Relaxed structures: Pm-3m Ca3BiN(100) on Pm-3m CsPbF3(100)

2 cells of Ca3BiN(100) on 2 of CsPbF3(100), with [001] along [010]; the film is strained by −1.6% and −1.6% in the plane and +1.0% along its normal. The learned potential PET-MAD placed the film on the substrate, for up to three pairs of terminations. DFT then relaxed up to 6 Å on each side of the interface, with the rest of the substrate held and the rest of the film rigid, and the same atoms of each slab alone.

The interface (10 Bi, 30 Ca, 8 Cs, 24 F, 10 N and 8 Pb atoms), relaxed in r2SCAN+rVV10:
90
Lattice="4.8015 0 0 0 9.603 0 0 0 56" pbc="T T F"
F 2.376 2.401 6.552
F 2.376 7.202 6.552
Cs 0.022 0.003 6.716
Cs 0.022 4.804 6.716
F 2.346 0.023 8.743
F 0.057 2.371 8.737
F 2.346 4.824 8.743
F 0.057 7.172 8.737
Pb 2.434 2.416 8.851
Pb 2.434 7.218 8.851
Cs 0 0 11.392
F 2.401 2.401 11.392
Cs 0 4.801 11.392
F 2.401 7.202 11.392
F 2.401 0 13.792
F 0 2.401 13.792
Pb 2.401 2.401 13.792
F 2.401 4.801 13.792
F 0 7.202 13.792
Pb 2.401 7.202 13.792
Cs 0 0 16.193
F 2.401 2.401 16.193
Cs 0 4.801 16.193
F 2.401 7.202 16.193
F 2.401 0 18.594
F 0 2.401 18.594
Pb 2.401 2.401 18.594
F 2.401 4.801 18.594
F 0 7.202 18.594
Pb 2.401 7.202 18.594
Cs 0.005 0.38 20.817
F 2.405 2.068 20.941
Cs 0.012 4.266 21.14
F 2.413 5.43 21.99
F 0.023 7.27 22.21
Pb 2.42 7.574 22.321
F 4.577 9.506 23.785
F 4.791 5.195 23.909
N 2.398 7.379 24.531
Ca 0.011 7.324 24.587
Pb 2.411 4.919 24.72
Ca 2.601 0.197 24.832
F 2.303 2.261 25.167
Bi 4.778 0.083 27.369
Ca 2.338 2.566 27.36
Bi 4.761 4.982 27.351
Ca 2.369 7.333 27.392
Ca 2.359 0.132 29.776
N 2.354 2.544 29.77
Ca 4.754 2.526 29.778
Ca 2.358 4.944 29.816
N 2.359 7.333 29.779
Ca 4.76 7.345 29.793
Bi 4.757 0.137 32.244
Ca 2.357 2.538 32.244
Bi 4.757 4.939 32.244
Ca 2.357 7.339 32.244
Ca 2.357 0.137 34.706
N 2.357 2.538 34.706
Ca 4.757 2.538 34.706
Ca 2.357 4.939 34.706
N 2.357 7.339 34.706
Ca 4.757 7.339 34.706
Bi 4.757 0.137 37.168
Ca 2.357 2.538 37.168
Bi 4.757 4.939 37.168
Ca 2.357 7.339 37.168
Ca 2.357 0.137 39.63
N 2.357 2.538 39.63
Ca 4.757 2.538 39.63
Ca 2.357 4.939 39.63
N 2.357 7.339 39.63
Ca 4.757 7.339 39.63
Bi 4.757 0.137 42.092
Ca 2.357 2.538 42.092
Bi 4.757 4.939 42.092
Ca 2.357 7.339 42.092
Ca 2.357 0.154 44.468
N 2.357 2.55 44.505
Ca 4.758 7.332 44.524
Ca 4.758 2.536 44.569
Ca 2.358 4.915 44.612
N 2.357 7.324 44.562
Bi 4.755 0.074 46.843
Ca 2.354 7.496 46.886
Ca 2.356 2.283 47.039
Bi 4.756 4.998 47.148
Ca 4.755 1.977 49.433
N 2.354 2.553 49.362
Ca 2.359 4.652 49.36

The strained slab of Pm-3m Ca3BiN(100) alone (10 Bi, 30 Ca and 10 N atoms), relaxed in r2SCAN+rVV10:
50
Lattice="4.8015 0 0 0 9.603 0 0 0 38.4" pbc="T T F"
Ca 4.767 6.805 6.945
N 2.361 7.376 7.009
Ca 2.364 9.478 7.059
Bi 4.765 0.186 9.231
Ca 2.365 7.078 9.335
Ca 2.365 2.681 9.494
Bi 4.766 4.861 9.511
Ca 2.365 0.101 11.754
N 2.365 2.514 11.808
N 2.365 7.337 11.839
Ca 4.766 7.32 11.801
Ca 4.766 2.526 11.854
Ca 2.365 4.943 11.897
Bi 4.766 0.128 14.278
Ca 2.365 2.529 14.278
Bi 4.766 4.93 14.278
Ca 2.365 7.331 14.278
Ca 2.365 0.128 16.74
N 2.365 2.529 16.74
Ca 4.766 2.529 16.74
Ca 2.365 4.93 16.74
N 2.365 7.331 16.74
Ca 4.766 7.331 16.74
Bi 4.766 0.128 19.202
Ca 2.365 2.529 19.202
Bi 4.766 4.93 19.202
Ca 2.365 7.331 19.202
Ca 2.365 0.128 21.664
N 2.365 2.529 21.664
Ca 4.766 2.529 21.664
Ca 2.365 4.93 21.664
N 2.365 7.331 21.664
Ca 4.766 7.331 21.664
Bi 4.766 0.128 24.125
Ca 2.365 2.529 24.125
Bi 4.766 4.93 24.125
Ca 2.365 7.331 24.125
Ca 2.366 0.145 26.502
N 2.365 2.541 26.538
Ca 4.767 2.528 26.603
Ca 2.367 4.906 26.646
N 2.365 7.315 26.596
Ca 4.767 7.323 26.558
Bi 4.763 0.066 28.876
Ca 2.363 7.488 28.919
Ca 2.365 2.275 29.073
Bi 4.764 4.989 29.182
N 2.363 2.545 31.396
Ca 2.368 4.644 31.393
Ca 4.764 1.969 31.466

The interface (10 Bi, 30 Ca, 8 Cs, 24 F, 10 N and 8 Pb atoms), relaxed in r2SCAN+rVV10:
90
Lattice="4.8015 0 0 0 9.603 0 0 0 57.6" pbc="T T F"
Pb 2.391 2.399 7.037
Pb 2.391 7.2 7.037
F 2.389 0.002 7.447
F 4.801 2.4 7.447
F 2.389 4.804 7.447
F 4.801 7.201 7.447
F 2.397 2.399 9.245
F 2.397 7.201 9.245
Cs 4.796 -0.001 9.385
Cs 4.796 4.801 9.385
F 2.401 0 11.736
F 0 2.401 11.736
Pb 2.401 2.401 11.736
F 2.401 4.801 11.736
F 0 7.202 11.736
Pb 2.401 7.202 11.736
Cs 0 0 14.136
F 2.401 2.401 14.136
Cs 0 4.801 14.136
F 2.401 7.202 14.136
F 2.401 0 16.537
F 0 2.401 16.537
Pb 2.401 2.401 16.537
F 2.401 4.801 16.537
F 0 7.202 16.537
Pb 2.401 7.202 16.537
Cs 0 0 18.938
F 2.401 2.401 18.938
Cs 0 4.801 18.938
F 2.401 7.202 18.938
F 4.795 7.173 20.757
F 2.401 9.528 20.764
F 0.008 2.417 20.947
F 2.398 4.751 20.948
Pb 2.399 2.33 21.241
Pb 2.405 7.271 21.198
Cs 4.791 4.781 22.977
F 2.365 2.794 23.858
F 4.732 7.527 24.207
Cs 4.763 1.001 24.749
Ca 2.365 3.801 25.903
N 4.764 4.318 25.954
Ca 4.757 6.499 26.126
Ca 4.764 3.959 28.299
Bi 2.363 1.658 28.401
Bi 2.361 6.623 28.357
Ca 4.763 9.05 28.598
Ca 2.363 4.14 30.796
Ca 4.763 6.508 30.808
Ca 4.764 1.771 30.901
N 4.764 4.14 30.853
Ca 2.363 8.941 30.909
N 4.763 8.949 30.869
Bi 2.363 1.742 33.308
Ca 4.763 4.143 33.308
Bi 2.363 6.543 33.308
Ca 4.763 8.944 33.308
Ca 4.763 1.742 35.77
Ca 2.363 4.143 35.77
N 4.763 4.143 35.77
Ca 4.763 6.543 35.77
Ca 2.363 8.944 35.77
N 4.763 8.944 35.77
Bi 2.363 1.742 38.231
Ca 4.763 4.143 38.231
Bi 2.363 6.543 38.231
Ca 4.763 8.944 38.231
Ca 4.763 1.742 40.693
Ca 2.363 4.143 40.693
N 4.763 4.143 40.693
Ca 4.763 6.543 40.693
Ca 2.363 8.944 40.693
N 4.763 8.944 40.693
Bi 2.363 1.742 43.155
Ca 4.763 4.143 43.155
Bi 2.363 6.543 43.155
Ca 4.763 8.944 43.155
Ca 4.764 6.56 45.532
Ca 2.364 4.135 45.587
N 4.764 4.127 45.625
Ca 2.364 8.943 45.633
N 4.764 8.956 45.568
Ca 4.765 1.718 45.675
Ca 4.761 4.3 47.949
Bi 2.36 6.48 47.906
Ca 4.763 8.69 48.103
Bi 2.361 1.801 48.211
Ca 4.766 1.456 50.423
N 4.761 8.96 50.425
Ca 2.361 8.384 50.496
